Relaxed structures from a DFT study of W on Se's site beside a vacancy of Se across the layer in free-standing monolayer 2H-WSe2

They can include metastable forms and reference structures, such as a clean host or a free molecule. Learned potentials proposed many of the starting structures, and made any amorphous part.

A slab (Se70W37, charge -2), relaxed in rev-vdW-DF2:
107
Lattice="19.8263 0 0 -9.9132 17.1701 0 0 0 19" pbc="T T F"
Se -8.101 15.979 7.501
Se 3.143 1.951 7.658
Se -4.908 16.179 7.698
Se 6.566 1.921 7.775
Se 9.939 1.915 7.837
Se -1.601 4.775 7.782
Se 1.611 4.849 7.752
Se 4.917 4.794 7.793
Se 8.261 4.767 7.82
Se -3.292 7.624 7.848
Se 6.603 7.632 7.822
Se 9.924 7.611 7.843
Se -0.007 7.681 7.824
Se 3.294 7.663 7.814
Se -4.949 10.471 7.842
Se -1.652 10.514 7.832
Se 1.653 10.527 7.829
Se 4.956 10.514 7.83
Se 8.256 10.478 7.839
Se 11.572 10.462 7.848
Se -6.609 13.286 7.809
Se -3.299 13.345 7.81
Se 9.874 13.321 7.834
Se 0.013 13.376 7.829
Se -1.639 16.226 7.806
Se 13.31 1.912 7.901
Se 11.601 4.749 7.865
Se 14.923 4.728 7.89
Se 13.24 7.602 7.861
Se 3.326 13.385 7.861
Se 6.63 13.401 7.882
Se 1.687 16.239 7.861
Se 5.011 16.235 7.889
Se 16.706 1.887 7.994
W 0.682 0.979 8.114
Se 8.482 16.406 8.16
W -6.636 17.103 9.276
W 6.566 0 9.442
W 4.856 2.86 9.422
W 1.436 3.012 9.403
W 9.905 0.009 9.509
W 11.593 2.846 9.543
W 8.231 2.851 9.481
W -3.25 5.725 9.534
W 3.269 5.747 9.487
W 6.583 5.712 9.486
W 9.915 5.703 9.518
W 13.252 5.704 9.549
W 0.004 5.768 9.498
W -4.938 8.579 9.534
W -1.65 8.614 9.516
W 1.652 8.618 9.506
W 4.948 8.593 9.499
W 8.257 8.565 9.513
W 11.575 8.559 9.53
W -6.595 11.426 9.521
W 6.605 11.443 9.518
W 9.912 11.419 9.521
W -3.307 11.456 9.511
W -0.002 11.473 9.512
W 3.305 11.46 9.519
W -4.972 14.324 9.452
W -1.66 14.322 9.492
W 1.651 14.321 9.528
W 11.533 14.26 9.462
W 14.967 2.853 9.595
W -1.373 2.967 9.556
W 4.958 14.329 9.571
W 8.303 14.272 9.588
W 3.334 17.165 9.567
W 6.581 17.091 9.681
W 19.343 0.58 10.117
Se 3.099 1.876 10.994
Se -8.366 16.318 11.044
Se 6.503 1.912 11.112
Se 4.904 4.728 11.135
Se -5.056 16.262 11.091
Se 9.882 1.912 11.185
Se 13.264 1.913 11.243
Se 8.228 4.746 11.169
Se -1.575 4.796 11.242
Se 1.606 4.807 11.228
Se 11.572 4.757 11.21
Se 14.928 4.773 11.235
Se -3.276 7.639 11.21
Se 3.295 7.638 11.18
Se 6.589 7.608 11.177
Se 9.907 7.608 11.198
Se 13.235 7.62 11.216
Se 0.008 7.669 11.189
Se -4.945 10.498 11.207
Se -1.653 10.522 11.196
Se 1.648 10.514 11.194
Se 4.953 10.487 11.191
Se 8.256 10.469 11.196
Se 11.573 10.473 11.202
Se 6.611 13.313 11.228
Se 9.964 13.318 11.214
Se -6.619 13.383 11.158
Se -3.334 13.391 11.163
Se -0.021 13.379 11.193
Se 3.29 13.35 11.216
Se -1.707 16.242 11.155
Se 1.626 16.229 11.208
Se 16.748 1.923 11.261
Se 4.897 16.188 11.316
Se 8.122 16.041 11.499
